Relaxed structures from a DFT study of these cases:
- Al on In's site with added H near the interface of amorphous HfO2 on amorphous In2O3
- Al on In's site near the interface of amorphous HfO2 on amorphous In2O3

They can include metastable forms and reference structures, such as a clean host or a free molecule. Learned potentials proposed many of the starting structures, and made any amorphous part.

A periodic cell (AlHf40In51O158, charge -1, net moment 1 μB), relaxed in r2SCAN:
250
Lattice="11 0 0 0 11 0 0 0 26.2338" pbc="T T T"
O 10.879 9.488 0.008
O 9.507 7.133 0.244
Hf 7.709 8.137 0.215
O 5.829 9.475 0.235
Hf 5.545 5.509 0.319
O 10.985 4.576 0.417
O 3.86 6.484 0.513
In 9.831 0.239 0.615
O 1.064 0.836 0.557
In 1.784 5.719 0.647
O 7.732 0.859 0.719
O 2.716 3.696 0.985
O 2.793 9.694 1.097
In 5.734 0.355 1.381
In 0.766 2.91 1.411
In 4.316 8.311 1.436
O 3.785 1.289 1.586
O 6.475 7.197 1.622
O 8.675 9.337 1.652
O 9.902 1.989 1.869
In 10.733 8.363 1.92
In 7.939 2.901 2.039
O 5.566 4.635 2.093
O 1.529 7.303 2.109
In 2.134 0.163 2.451
O 6.111 2.043 2.604
In 4.192 3.087 2.699
O 1.038 4.804 2.889
O 8.255 4.777 2.984
O 0.208 10.214 3.09
O 5.651 10.176 3.2
O 1.381 1.975 3.278
In 7.521 9.211 3.344
O 4.273 7.503 3.406
In 6.488 5.963 3.452
In 10.153 5.351 3.603
O 10.018 7.468 3.725
In 2.368 6.47 3.829
In 10.287 1.418 3.899
O 8.257 2.031 4.069
O 3.51 4.527 4.186
In 6.369 0.971 4.547
O 7.16 7.603 4.502
O 2.723 10.568 4.474
O 4.383 2.017 4.635
O 10.431 3.432 4.704
In 1.572 3.63 4.667
In 4.275 9.048 4.867
O 7.95 10.468 4.93
In 0.844 9.635 5.081
O 2.277 8.068 5.325
O 6.445 5.024 5.412
In 8.346 3.594 5.531
O 1.296 5.604 5.6
In 8.973 7.545 5.637
O 10.733 0.499 5.698
O 9.273 5.514 5.693
In 4.821 3.731 5.818
In 3.244 0.886 6.108
O 5.154 10.692 6.13
O 6.722 2.409 6.203
O 1.87 2.575 6.433
O 10.399 8.897 6.484
O 4.669 7.901 6.658
In 9.028 10.564 6.682
In 2.668 6.742 7.04
In 10.79 5.007 7.076
In 6.076 6.324 7.163
O 7.631 7.901 7.203
O 4.221 5.189 7.275
O 9.682 3.141 7.421
In 0.367 1.604 7.531
O 4.249 2.326 7.466
O 1.924 10.886 7.54
In 6.057 1.354 7.836
In 5.811 9.314 7.853
O 7.465 10.768 8.108
O 1.609 5.047 8.186
O 10.186 0.103 8.411
O 10.134 6.517 8.391
In 3.009 3.614 8.542
O 7.327 5.159 8.622
O 1.747 7.702 8.639
In 0.381 9.244 8.576
O 4.774 10.909 8.96
In 8.302 7.202 9.14
O 6.026 7.65 9.14
In 8.736 3.508 9.34
O 1.562 2.152 9.358
In 2.719 0.318 9.516
O 6.662 2.387 9.571
In 0.751 6.074 9.803
O 9.601 8.893 9.778
O 10.502 4.351 9.994
In 8.732 10.831 10.066
O 4.064 4.121 10.239
In 6.058 4.465 10.186
O 1.391 9.994 10.384
O 9.36 1.823 10.615
In 5.666 0.797 10.767
O 6.782 10.007 10.893
In 0.41 2.866 11.099
O 3.643 7.402 11.189
In 5.737 7.979 11.185
O 3.69 0.961 11.285
O 7.858 4.242 11.311
O 7.968 7.33 11.256
O 0.489 7.231 11.537
O 1.667 4.814 11.562
In 2.091 8.611 11.728
O 5.769 5.872 11.758
In 9.727 8.355 11.902
In 3.676 5.416 11.977
O 9.107 10.396 12.238
In 8.317 2.539 12.42
O 6.655 1.261 12.496
O 1.165 1.764 12.757
In 7.713 5.831 12.759
In 3.21 2.115 12.92
O 10.201 3.642 12.874
In 0.227 5.5 13.027
O 4.445 3.696 13.139
O 5.785 8.705 13.195
In 7.11 10.315 13.165
O 9.519 6.814 13.463
O 3.055 9 13.518
O 0.068 9.241 13.482
Al 9.986 10.706 13.834
O 9.252 1.413 13.992
O 7.223 3.479 14.167
O 3.983 6.094 14.173
O 1.426 4.091 14.34
Hf 0.143 2.555 14.497
O 3.574 0.94 14.586
O 6.737 5.997 14.596
Hf 4.495 8.116 14.732
O 8.795 9.52 14.68
In 2.085 10.405 14.657
Hf 5.405 4.313 14.81
O 0.819 6.557 14.775
O 0.277 0.416 15.005
O 6.822 0.34 15.15
Hf 10.485 8.037 15.178
Hf 2.422 5.507 15.528
Hf 7.912 2.184 15.597
O 9.695 3.529 15.652
O 6.216 8.434 15.809
O 1.205 8.883 15.783
O 3.573 3.844 15.915
O 3.811 9.743 16.031
Hf 4.86 0.585 16.169
O 5.872 2.601 16.234
O 9.203 6.512 16.269
O 3.359 7.188 16.361
O 0.975 2.287 16.491
Hf 7.132 6.815 16.464
Hf 8 10.065 16.531
O 9.074 0.803 16.607
O 5.669 5.35 16.714
O 10.008 9.367 16.92
Hf 9.386 4.694 17.237
Hf 0.051 0.724 17.376
O 1.704 5.026 17.36
Hf 2.298 8.54 17.393
O 8.006 3.215 17.451
O 6.177 10.685 17.488
O 3.638 1.141 17.629
Hf 2.548 3.102 17.614
O 7.809 8.347 17.779
O 1.463 10.396 17.946
Hf 6.216 3.968 17.995
O 0.657 7.482 18.107
O 7.632 5.588 18.245
O 4.373 3.414 18.542
O 10.585 4.423 18.757
Hf 9.924 8.601 18.823
O 8.433 10.374 18.813
O 1.475 1.686 18.931
O 10.069 1.533 19.015
Hf 6.53 9.665 19.148
O 3.188 9.055 19.212
Hf 1.182 5.818 19.344
Hf 2.899 0.161 19.382
O 5.809 7.824 19.373
O 3.115 6.28 19.547
O 2.112 3.893 19.625
O 9.049 7.164 19.892
O 4.948 10.735 19.926
Hf 0.224 2.919 20.114
O 6.107 4.452 20.073
Hf 7.131 6.382 20.195
O 10.462 9.891 20.258
Hf 8.927 0.583 20.418
Hf 4.065 3.651 20.512
Hf 4.004 7.652 20.518
O 7.189 1.784 20.584
O 0.485 7.428 20.625
O 3.628 1.698 20.799
O 7.17 10.228 21.065
O 0.267 4.91 21.16
O 1.899 10.742 21.212
O 9.572 2.471 21.317
O 8.41 5.121 21.284
O 5.469 6.634 21.503
Hf 5.619 0.766 21.553
Hf 0.834 9.086 21.737
Hf 7.43 3.475 21.821
Hf 9.885 6.521 21.828
O 1.074 2.466 21.984
O 3.186 4.719 21.961
O 7.791 7.586 21.976
O 2.765 8.047 22.049
O 5.359 2.838 22.142
O 9.313 0.115 22.369
O 10.001 8.514 22.636
O 4.24 10.909 22.726
Hf 2.466 1.061 22.816
Hf 8.039 9.547 22.88
Hf 1.306 4.444 23.006
O 6.451 4.769 23.189
O 0.635 6.452 23.193
Hf 10.224 1.783 23.27
Hf 6.491 6.789 23.371
O 6.772 0.308 23.505
O 8.2 2.747 23.487
Hf 4.426 4.399 23.606
O 6.153 8.821 23.626
O 0.807 0.59 23.815
O 2.988 2.817 23.804
O 1.144 9.022 23.827
O 9.191 6.274 23.878
O 10.738 3.658 23.992
O 4.564 6.435 23.969
Hf 2.615 7.296 24.023
O 2.5 5.218 24.476
Hf 5.027 10.294 24.538
Hf 10.463 7.862 24.685
O 8.576 9.008 24.796
O 3.14 0.436 24.86
O 3.514 8.914 24.902
O 9.364 1.115 25.004
Hf 7.436 1.769 25.101
In 9.404 4.768 25.339
O 6.888 6.55 25.409
O 4.975 3.893 25.499
O 5.486 1.133 25.568
O 1.259 7.333 25.608
Hf 1.783 10.1 25.553
In 3.548 2.25 25.874
O 7.852 3.585 26.166

A periodic cell (AlHf40In51O158), relaxed in r2SCAN:
250
Lattice="11 0 0 0 11 0 0 0 26.2338" pbc="T T T"
O 10.886 9.495 0.018
Hf 7.717 8.141 0.214
Hf 5.569 5.494 0.323
O 9.518 7.149 0.263
O 5.831 9.475 0.257
O 10.983 4.58 0.43
O 3.881 6.465 0.527
In 9.833 0.242 0.614
O 1.071 0.841 0.568
In 1.797 5.712 0.612
O 7.734 0.875 0.733
O 2.722 3.694 0.993
O 2.794 9.691 1.108
In 5.736 0.355 1.388
In 0.772 2.912 1.414
In 4.314 8.303 1.417
O 3.789 1.289 1.595
O 6.504 7.192 1.641
O 8.678 9.351 1.661
O 9.914 1.986 1.878
In 10.734 8.353 1.911
In 7.943 2.877 2.041
O 5.579 4.627 2.106
O 1.525 7.284 2.1
In 2.136 0.162 2.451
O 6.112 2.037 2.626
In 4.195 3.086 2.702
O 1.041 4.793 2.901
O 8.254 4.724 3.067
O 0.218 10.202 3.101
O 5.659 10.181 3.222
O 1.39 1.971 3.288
In 7.518 9.19 3.338
O 4.271 7.512 3.398
In 6.495 5.957 3.457
In 10.166 5.348 3.611
O 10.01 7.461 3.723
In 2.373 6.463 3.814
In 10.304 1.41 3.901
O 8.269 1.986 4.073
O 3.513 4.528 4.188
O 7.16 7.594 4.512
O 2.725 10.566 4.484
In 6.372 0.955 4.551
O 4.378 2.019 4.642
O 10.434 3.422 4.713
In 1.575 3.628 4.672
In 4.278 9.05 4.86
O 7.945 10.429 4.945
In 0.85 9.627 5.081
O 2.28 8.06 5.315
O 6.44 5.03 5.422
In 8.341 3.597 5.485
O 1.29 5.603 5.597
In 8.973 7.539 5.64
O 10.741 0.491 5.701
O 9.277 5.51 5.702
In 4.824 3.731 5.816
In 3.243 0.89 6.11
O 5.155 10.699 6.133
O 6.726 2.411 6.191
O 1.867 2.576 6.439
O 10.403 8.891 6.478
O 4.673 7.912 6.651
In 9.034 10.56 6.678
In 2.66 6.736 7.027
In 10.784 4.993 7.085
In 6.071 6.331 7.167
O 7.636 7.898 7.207
O 4.217 5.198 7.263
O 9.678 3.128 7.417
In 0.365 1.6 7.533
O 4.252 2.335 7.463
O 1.93 10.888 7.538
In 6.057 1.357 7.826
In 5.814 9.32 7.852
O 7.466 10.774 8.091
O 1.61 5.047 8.177
O 10.187 0.095 8.405
O 10.134 6.517 8.389
In 3.004 3.613 8.54
O 7.318 5.161 8.618
O 1.743 7.7 8.618
In 0.378 9.236 8.583
O 4.777 10.915 8.949
In 8.302 7.195 9.142
O 6.016 7.654 9.131
O 1.563 2.147 9.35
In 8.731 3.502 9.334
In 2.72 0.314 9.518
O 6.662 2.388 9.556
In 0.757 6.071 9.8
O 9.597 8.892 9.771
O 10.508 4.338 9.96
In 8.732 10.828 10.067
O 4.061 4.134 10.225
In 6.056 4.463 10.188
O 1.398 9.983 10.378
O 9.355 1.819 10.602
In 5.668 0.796 10.762
O 6.786 10.011 10.87
In 0.411 2.872 11.094
O 7.962 7.327 11.247
O 3.628 7.413 11.192
In 5.728 7.981 11.181
O 3.694 0.983 11.267
O 7.86 4.242 11.296
O 1.664 4.821 11.546
O 0.479 7.231 11.523
O 5.766 5.877 11.747
In 2.07 8.615 11.76
In 9.718 8.35 11.903
In 3.673 5.426 11.977
O 9.107 10.394 12.23
In 8.321 2.542 12.417
O 6.663 1.26 12.484
O 1.172 1.772 12.742
In 7.708 5.829 12.757
In 3.214 2.123 12.919
O 10.204 3.643 12.856
In 0.226 5.5 13.026
O 4.451 3.704 13.124
O 5.789 8.714 13.181
In 7.116 10.32 13.17
O 9.515 6.808 13.454
O 3.065 9.016 13.522
O 0.075 9.234 13.462
Al 9.998 10.707 13.823
O 9.26 1.415 13.981
O 7.228 3.485 14.155
O 3.981 6.1 14.163
O 1.431 4.094 14.327
Hf 0.149 2.556 14.493
O 3.59 0.95 14.58
O 6.731 6.003 14.589
Hf 4.502 8.121 14.732
O 8.809 9.524 14.673
In 2.104 10.417 14.675
Hf 5.407 4.316 14.807
O 0.821 6.561 14.764
O 0.289 0.419 14.987
O 6.832 0.345 15.143
Hf 10.489 8.042 15.177
Hf 2.424 5.512 15.524
Hf 7.92 2.191 15.592
O 9.702 3.535 15.641
O 6.228 8.442 15.797
O 1.208 8.886 15.778
O 3.576 3.85 15.907
O 3.82 9.75 16.03
Hf 4.871 0.595 16.17
O 5.879 2.607 16.227
O 9.207 6.516 16.261
O 3.363 7.195 16.354
O 0.979 2.289 16.484
Hf 7.138 6.82 16.461
Hf 8.008 10.07 16.529
O 9.083 0.809 16.601
O 5.676 5.354 16.71
O 10.011 9.366 16.918
Hf 9.394 4.699 17.233
Hf 0.056 0.734 17.381
O 8.014 3.222 17.443
O 1.707 5.03 17.357
Hf 2.3 8.543 17.394
O 6.188 10.694 17.485
O 3.644 1.149 17.627
Hf 2.553 3.108 17.613
O 7.81 8.352 17.777
O 1.47 10.403 17.938
Hf 6.223 3.975 17.994
O 0.661 7.487 18.107
O 7.64 5.593 18.242
O 4.377 3.426 18.539
O 10.589 4.428 18.757
Hf 9.927 8.606 18.825
O 8.44 10.378 18.815
O 1.477 1.693 18.927
O 10.072 1.54 19.019
Hf 6.536 9.672 19.147
O 3.19 9.06 19.21
Hf 1.186 5.822 19.344
Hf 2.903 0.167 19.379
O 5.814 7.831 19.376
O 3.12 6.282 19.549
O 2.115 3.897 19.626
O 9.051 7.172 19.896
O 4.952 10.743 19.922
Hf 0.227 2.926 20.116
O 6.113 4.457 20.073
Hf 7.136 6.386 20.195
O 10.468 9.897 20.259
Hf 8.931 0.588 20.421
Hf 4.068 3.663 20.51
Hf 4.009 7.657 20.515
O 7.194 1.791 20.59
O 0.488 7.432 20.625
O 3.637 1.706 20.796
O 7.172 10.234 21.068
O 0.269 4.914 21.165
O 1.906 10.75 21.213
O 9.576 2.475 21.324
O 8.412 5.128 21.291
Hf 5.618 0.776 21.547
O 5.473 6.638 21.505
Hf 0.838 9.092 21.734
Hf 7.434 3.481 21.827
Hf 9.89 6.527 21.83
O 1.078 2.47 21.988
O 3.189 4.723 21.969
O 7.795 7.591 21.985
O 2.77 8.056 22.048
O 5.362 2.848 22.146
O 9.318 0.118 22.374
O 10.007 8.518 22.64
O 4.248 10.917 22.731
Hf 2.469 1.065 22.817
Hf 8.044 9.551 22.883
Hf 1.312 4.447 23.008
O 6.456 4.774 23.202
O 0.645 6.458 23.195
Hf 10.231 1.784 23.272
Hf 6.487 6.795 23.37
O 6.779 0.317 23.517
O 8.209 2.765 23.5
Hf 4.432 4.399 23.608
O 6.162 8.827 23.641
O 0.812 0.594 23.823
O 2.993 2.82 23.81
O 1.15 9.029 23.827
O 9.207 6.277 23.892
O 10.751 3.656 24.002
O 4.561 6.437 23.968
Hf 2.62 7.302 24.014
O 2.497 5.223 24.492
Hf 5.032 10.301 24.538
Hf 10.47 7.865 24.685
O 8.588 9.017 24.802
O 3.144 0.436 24.867
O 3.521 8.913 24.912
O 9.364 1.121 25.011
Hf 7.438 1.771 25.099
In 9.41 4.753 25.331
O 6.888 6.561 25.415
O 4.979 3.89 25.506
O 5.49 1.132 25.581
O 1.269 7.349 25.61
Hf 1.788 10.098 25.552
In 3.55 2.249 25.876
O 7.848 3.598 26.185

A periodic cell (AlHf40In51O158), relaxed in r2SCAN:
250
Lattice="11 0 0 0 11 0 0 0 26.2338" pbc="T T T"
O 10.889 9.493 0.007
Hf 7.722 8.132 0.211
Hf 5.571 5.489 0.316
O 9.527 7.156 0.269
O 5.832 9.473 0.263
O 10.985 4.571 0.406
O 3.881 6.457 0.519
In 9.838 0.237 0.628
O 1.065 0.845 0.565
In 1.798 5.7 0.593
O 7.736 0.869 0.739
O 2.721 3.687 0.989
O 2.789 9.694 1.104
In 5.733 0.353 1.392
In 0.764 2.912 1.408
In 4.303 8.299 1.402
O 3.787 1.288 1.596
O 6.496 7.185 1.629
O 8.669 9.347 1.663
O 9.902 1.991 1.892
In 10.732 8.342 1.895
In 7.931 2.884 2.04
O 5.583 4.619 2.099
O 1.526 7.274 2.08
In 2.126 0.165 2.446
O 6.11 2.03 2.637
In 4.196 3.084 2.7
O 1.023 4.785 2.89
O 8.258 4.746 3.021
O 0.207 10.201 3.072
O 5.636 10.196 3.244
O 1.376 1.974 3.288
In 7.497 9.211 3.335
In 6.502 5.956 3.446
O 4.261 7.526 3.392
In 10.155 5.356 3.605
O 10.039 7.476 3.737
In 2.369 6.468 3.795
In 10.289 1.447 3.917
O 8.25 2.025 4.103
O 3.51 4.53 4.177
O 7.162 7.599 4.493
O 2.694 10.585 4.498
In 6.355 0.974 4.583
O 4.37 2.023 4.659
In 1.577 3.633 4.658
O 10.432 3.445 4.751
In 4.251 9.069 4.853
O 7.915 10.449 4.949
In 0.808 9.618 5.045
O 2.258 8.074 5.292
O 6.433 5.031 5.419
In 8.314 3.61 5.525
O 1.291 5.617 5.57
In 8.961 7.557 5.636
O 10.721 0.497 5.698
O 9.246 5.527 5.675
In 4.811 3.739 5.825
In 3.217 0.897 6.134
O 6.708 2.41 6.247
O 5.105 10.704 6.176
O 1.85 2.587 6.436
O 10.381 8.916 6.477
O 4.642 7.933 6.651
In 9.002 10.576 6.684
In 10.777 5.011 7.025
In 2.646 6.759 7.004
O 4.2 5.223 7.243
In 6.05 6.362 7.161
O 7.61 7.918 7.19
O 9.664 3.171 7.439
In 0.34 1.629 7.527
O 4.221 2.353 7.484
O 1.907 10.93 7.601
In 6.025 1.407 7.923
In 5.746 9.369 7.873
O 1.579 5.058 8.148
O 7.422 10.798 8.1
O 10.145 0.146 8.399
O 10.088 6.486 8.363
In 2.98 3.646 8.55
O 7.297 5.192 8.624
O 1.703 7.722 8.579
In 0.4 9.316 8.574
In 8.289 7.247 9.121
O 6 7.714 9.135
O 4.74 10.975 9.068
In 8.733 3.594 9.349
O 1.513 2.196 9.365
In 2.691 0.395 9.598
O 6.612 2.412 9.657
In 0.733 6.098 9.75
O 9.594 8.934 9.728
In 8.671 10.871 10.043
O 10.487 4.399 10.064
O 4.055 4.24 10.181
In 6.053 4.492 10.208
O 1.39 10.013 10.396
O 9.316 1.874 10.584
In 5.579 0.857 10.929
O 6.77 10.072 10.919
In 0.337 2.823 11.103
O 7.97 7.409 11.227
O 3.611 7.459 11.208
In 5.708 8.05 11.188
O 7.864 4.298 11.326
O 3.578 1.179 11.377
O 1.689 4.782 11.535
O 0.488 7.242 11.477
O 5.769 5.941 11.729
In 2.048 8.653 11.802
In 9.749 8.411 11.858
In 3.683 5.451 11.962
O 9.21 10.47 12.171
In 8.316 2.589 12.435
O 6.734 1.235 12.554
O 0.773 1.399 12.722
In 7.706 5.926 12.727
O 10.249 3.66 12.889
In 0.217 5.512 12.906
In 3.013 2.28 13.091
O 4.506 3.697 13.091
O 5.837 8.72 13.209
In 7.266 10.283 13.21
Al 10.484 0.063 13.376
O 9.555 6.853 13.393
O 0.17 9.334 13.358
O 3.106 9.038 13.526
O 9.312 1.434 13.962
O 1.667 3.777 14.145
O 3.989 6.081 14.137
O 7.258 3.481 14.176
O 3.572 0.975 14.601
Hf 0.119 2.567 14.572
O 6.751 6.012 14.559
O 0.796 6.387 14.708
Hf 4.52 8.092 14.707
O 8.68 9.208 14.701
In 2.144 10.386 14.742
Hf 5.437 4.3 14.779
O 0.358 0.445 15.033
O 6.884 0.322 15.143
Hf 10.431 8.043 15.108
Hf 2.446 5.481 15.495
Hf 7.934 2.164 15.592
O 9.716 3.569 15.643
O 1.203 8.771 15.714
O 3.611 3.839 15.904
O 6.137 8.388 15.875
O 3.817 9.728 16.041
Hf 4.894 0.58 16.163
O 5.9 2.575 16.222
O 9.257 6.516 16.249
O 3.341 7.137 16.323
Hf 7.165 6.821 16.43
O 0.947 2.331 16.537
Hf 8.062 10.045 16.479
O 9.114 0.805 16.588
O 5.716 5.34 16.681
O 10.057 9.387 16.892
Hf 9.408 4.711 17.252
O 1.72 5.01 17.328
Hf 0.068 0.707 17.371
O 8.036 3.213 17.436
Hf 2.292 8.503 17.367
O 6.218 10.678 17.463
O 3.674 1.14 17.62
Hf 2.575 3.092 17.617
O 7.856 8.344 17.753
O 1.521 10.388 17.859
Hf 6.244 3.967 17.976
O 0.669 7.468 18.122
O 7.662 5.593 18.226
O 4.401 3.421 18.532
O 10.607 4.419 18.765
Hf 9.925 8.594 18.792
O 8.469 10.36 18.812
O 1.502 1.653 18.933
O 10.09 1.52 19.018
Hf 6.564 9.654 19.115
O 3.182 9.024 19.19
Hf 1.204 5.804 19.347
Hf 2.923 0.134 19.358
O 5.841 7.814 19.362
O 3.144 6.252 19.546
O 2.133 3.873 19.611
O 9.073 7.159 19.89
O 4.965 10.703 19.907
Hf 0.247 2.899 20.11
O 6.141 4.443 20.06
Hf 7.155 6.373 20.191
O 10.504 9.867 20.231
Hf 8.946 0.571 20.415
Hf 4.095 3.646 20.503
Hf 4.029 7.641 20.499
O 7.212 1.772 20.584
O 0.522 7.39 20.643
O 3.67 1.683 20.774
O 7.186 10.217 21.055
O 0.292 4.886 21.165
O 1.933 10.727 21.203
O 9.593 2.457 21.323
O 8.432 5.111 21.286
Hf 5.63 0.753 21.526
O 5.49 6.621 21.496
Hf 0.857 9.07 21.718
Hf 7.453 3.464 21.821
Hf 9.911 6.507 21.826
O 1.097 2.443 21.979
O 3.204 4.699 21.962
O 7.809 7.574 21.979
O 2.797 8.037 22.04
O 5.38 2.833 22.134
O 9.339 0.093 22.363
O 10.022 8.499 22.629
O 4.267 10.907 22.727
Hf 2.484 1.045 22.809
Hf 8.054 9.533 22.873
Hf 1.329 4.426 23.003
O 6.472 4.758 23.197
O 0.655 6.433 23.199
Hf 10.244 1.76 23.27
Hf 6.501 6.78 23.365
O 6.796 0.299 23.516
O 8.224 2.749 23.499
Hf 4.447 4.382 23.602
O 6.17 8.811 23.637
O 0.83 0.574 23.821
O 3.005 2.804 23.803
O 1.164 9.013 23.814
O 9.216 6.261 23.891
O 10.767 3.63 23.992
O 4.576 6.42 23.963
Hf 2.634 7.289 24.007
O 2.512 5.209 24.487
Hf 5.043 10.29 24.535
Hf 10.479 7.852 24.678
O 8.593 8.997 24.792
O 3.155 0.424 24.864
O 3.53 8.901 24.912
O 9.375 1.101 25.012
Hf 7.447 1.75 25.095
In 9.411 4.719 25.306
O 6.9 6.548 25.411
O 4.984 3.88 25.504
Hf 1.789 10.089 25.539
O 5.497 1.122 25.579
O 1.278 7.344 25.602
In 3.552 2.241 25.872
O 7.851 3.58 26.174

A periodic cell (AlHf40In51O158), relaxed in HSE06:
250
Lattice="11 0 0 0 11 0 0 0 26.2338" pbc="T T T"
O 10.873 9.494 0.036
Hf 7.71 8.114 0.248
Hf 5.54 5.522 0.348
O 9.506 7.163 0.302
O 5.774 9.461 0.295
O 10.979 4.541 0.428
O 3.841 6.468 0.535
In 9.82 0.232 0.624
O 1.045 0.854 0.569
In 1.764 5.691 0.644
O 7.732 0.839 0.73
O 2.708 3.681 0.996
O 2.736 9.724 1.099
In 5.731 0.356 1.4
In 0.763 2.888 1.409
In 4.215 8.319 1.387
O 3.788 1.3 1.611
O 6.499 7.132 1.629
O 8.651 9.333 1.697
O 9.904 1.955 1.901
In 10.726 8.352 1.926
In 7.956 2.867 2.04
O 5.57 4.634 2.123
O 1.512 7.278 2.098
In 2.117 0.176 2.455
O 6.128 2.043 2.615
In 4.206 3.096 2.703
O 1.036 4.801 2.904
O 8.299 4.73 2.998
O 0.226 10.186 3.108
O 1.37 1.979 3.287
O 5.674 10.241 3.256
In 6.587 5.928 3.437
O 4.201 7.618 3.373
In 7.501 9.24 3.372
In 10.173 5.341 3.617
O 10.059 7.441 3.745
In 2.363 6.493 3.818
In 10.3 1.447 3.927
O 8.271 2.034 4.098
O 3.501 4.547 4.18
O 7.214 7.587 4.467
O 2.704 10.597 4.5
In 6.373 0.996 4.557
O 4.391 2.062 4.643
O 10.447 3.439 4.736
In 1.583 3.645 4.661
In 4.247 9.092 4.866
O 7.938 10.473 4.962
In 0.839 9.638 5.078
O 2.266 8.077 5.331
O 6.446 5.048 5.414
In 8.359 3.593 5.541
O 1.302 5.612 5.602
In 8.993 7.533 5.63
O 10.729 0.499 5.703
O 9.278 5.505 5.699
In 4.821 3.775 5.806
In 3.245 0.927 6.106
O 5.134 10.739 6.133
O 6.725 2.434 6.202
O 1.854 2.579 6.417
O 10.394 8.907 6.47
O 4.691 7.958 6.638
In 9.036 10.564 6.684
In 2.649 6.754 7.024
In 10.795 5.003 7.074
O 4.216 5.25 7.238
In 6.071 6.364 7.155
O 7.649 7.883 7.185
O 4.25 2.387 7.45
O 9.69 3.151 7.438
In 0.378 1.604 7.533
O 1.943 10.931 7.552
In 6.046 1.385 7.822
In 5.81 9.356 7.843
O 7.46 10.793 8.072
O 1.605 5.054 8.184
O 10.193 0.105 8.401
O 10.117 6.485 8.394
In 3.007 3.638 8.545
O 7.309 5.179 8.625
O 1.708 7.702 8.597
In 0.392 9.27 8.595
O 4.783 10.95 8.939
In 8.304 7.213 9.124
O 6.034 7.703 9.116
O 1.572 2.171 9.349
In 8.742 3.518 9.354
In 2.735 0.349 9.518
O 6.656 2.402 9.55
In 0.735 6.077 9.795
O 9.611 8.905 9.764
O 10.508 4.343 9.993
In 8.735 10.83 10.069
O 4.073 4.177 10.203
In 6.065 4.472 10.182
O 1.45 9.988 10.363
O 9.342 1.82 10.6
In 5.691 0.807 10.75
O 6.799 10.031 10.847
In 0.429 2.893 11.104
O 3.726 1.016 11.247
O 7.975 7.336 11.226
O 3.652 7.417 11.186
In 5.742 7.988 11.165
O 7.852 4.236 11.309
O 0.489 7.252 11.503
O 1.667 4.852 11.554
O 5.777 5.89 11.727
In 2.093 8.604 11.729
In 9.726 8.348 11.897
In 3.683 5.433 11.965
O 9.1 10.379 12.233
In 8.326 2.539 12.422
O 6.68 1.249 12.472
O 1.205 1.811 12.732
In 7.709 5.845 12.733
In 3.245 2.104 12.92
O 10.209 3.637 12.858
In 0.231 5.498 13.03
O 4.437 3.711 13.115
O 5.778 8.738 13.154
In 7.116 10.322 13.165
O 9.52 6.79 13.424
O 3.045 9.027 13.499
O 0.048 9.219 13.469
Al 9.988 10.694 13.829
O 9.26 1.405 13.979
O 7.214 3.439 14.161
O 3.976 6.103 14.152
O 1.404 4.106 14.346
Hf 0.147 2.551 14.486
O 3.595 0.936 14.576
O 6.747 5.964 14.568
Hf 4.484 8.123 14.712
O 8.8 9.515 14.677
In 2.105 10.41 14.675
Hf 5.413 4.301 14.797
O 0.821 6.566 14.76
O 0.301 0.417 14.954
O 6.833 0.33 15.147
Hf 10.487 8.038 15.17
Hf 2.424 5.508 15.518
Hf 7.921 2.171 15.595
O 9.693 3.508 15.649
O 6.209 8.405 15.765
O 1.198 8.898 15.78
O 3.577 3.847 15.9
O 3.814 9.745 16.015
Hf 4.873 0.582 16.174
O 5.877 2.589 16.233
O 9.193 6.488 16.254
O 3.348 7.204 16.332
Hf 7.132 6.803 16.446
O 0.98 2.276 16.481
Hf 8.011 10.054 16.531
O 9.094 0.786 16.603
O 5.682 5.334 16.689
O 9.992 9.318 16.924
Hf 9.381 4.68 17.232
Hf 0.059 0.736 17.391
O 8.003 3.208 17.444
O 1.72 5.023 17.356
Hf 2.289 8.54 17.39
O 6.189 10.674 17.482
O 3.64 1.132 17.627
Hf 2.555 3.1 17.606
O 7.774 8.339 17.765
Hf 6.215 3.963 17.986
O 1.456 10.393 17.953
O 0.661 7.475 18.108
O 7.623 5.579 18.239
O 4.375 3.409 18.542
O 10.591 4.413 18.744
Hf 9.925 8.586 18.842
O 8.441 10.35 18.822
O 1.478 1.687 18.921
O 10.076 1.52 19.027
Hf 6.534 9.655 19.146
O 3.195 9.058 19.197
Hf 1.182 5.809 19.336
Hf 2.9 0.156 19.385
O 5.807 7.825 19.399
O 2.116 3.888 19.62
O 3.101 6.295 19.552
O 9.013 7.176 19.91
O 4.955 10.728 19.932
Hf 0.227 2.914 20.115
O 6.105 4.438 20.071
Hf 7.119 6.369 20.209
O 10.461 9.884 20.272
Hf 8.936 0.562 20.433
Hf 4.069 3.638 20.512
Hf 3.993 7.66 20.52
O 7.201 1.772 20.619
O 0.446 7.426 20.612
O 3.633 1.683 20.805
O 7.176 10.215 21.073
O 0.261 4.896 21.152
O 1.901 10.728 21.221
O 9.594 2.434 21.33
O 8.403 5.11 21.294
O 5.45 6.631 21.505
Hf 5.628 0.752 21.557
Hf 0.822 9.073 21.747
Hf 7.415 3.472 21.843
Hf 9.878 6.512 21.839
O 1.086 2.455 21.985
O 3.189 4.696 21.963
O 7.782 7.556 22.022
O 2.744 8.054 22.048
O 5.359 2.829 22.143
O 9.313 0.09 22.386
O 9.989 8.489 22.654
O 4.248 10.914 22.745
Hf 2.481 1.062 22.81
Hf 8.031 9.529 22.899
Hf 1.311 4.435 22.989
O 6.431 4.773 23.197
O 0.663 6.448 23.153
Hf 10.233 1.757 23.272
Hf 6.433 6.797 23.38
O 6.771 0.297 23.528
O 8.209 2.744 23.503
Hf 4.41 4.392 23.622
O 6.135 8.827 23.641
O 0.827 0.573 23.822
O 3.001 2.806 23.816
O 1.115 9.005 23.849
O 9.257 6.234 23.929
O 10.762 3.623 23.991
O 4.523 6.436 23.97
Hf 2.578 7.289 24.023
O 2.488 5.204 24.469
Hf 5.009 10.291 24.557
Hf 10.445 7.845 24.709
O 8.56 8.98 24.814
O 3.148 0.451 24.878
O 3.474 8.921 24.922
O 9.371 1.097 25.013
Hf 7.445 1.74 25.104
In 9.428 4.682 25.315
O 6.859 6.56 25.41
O 4.976 3.902 25.52
Hf 1.752 10.139 25.532
O 5.492 1.12 25.595
O 1.224 7.277 25.607
In 3.566 2.255 25.886
O 7.885 3.546 26.183
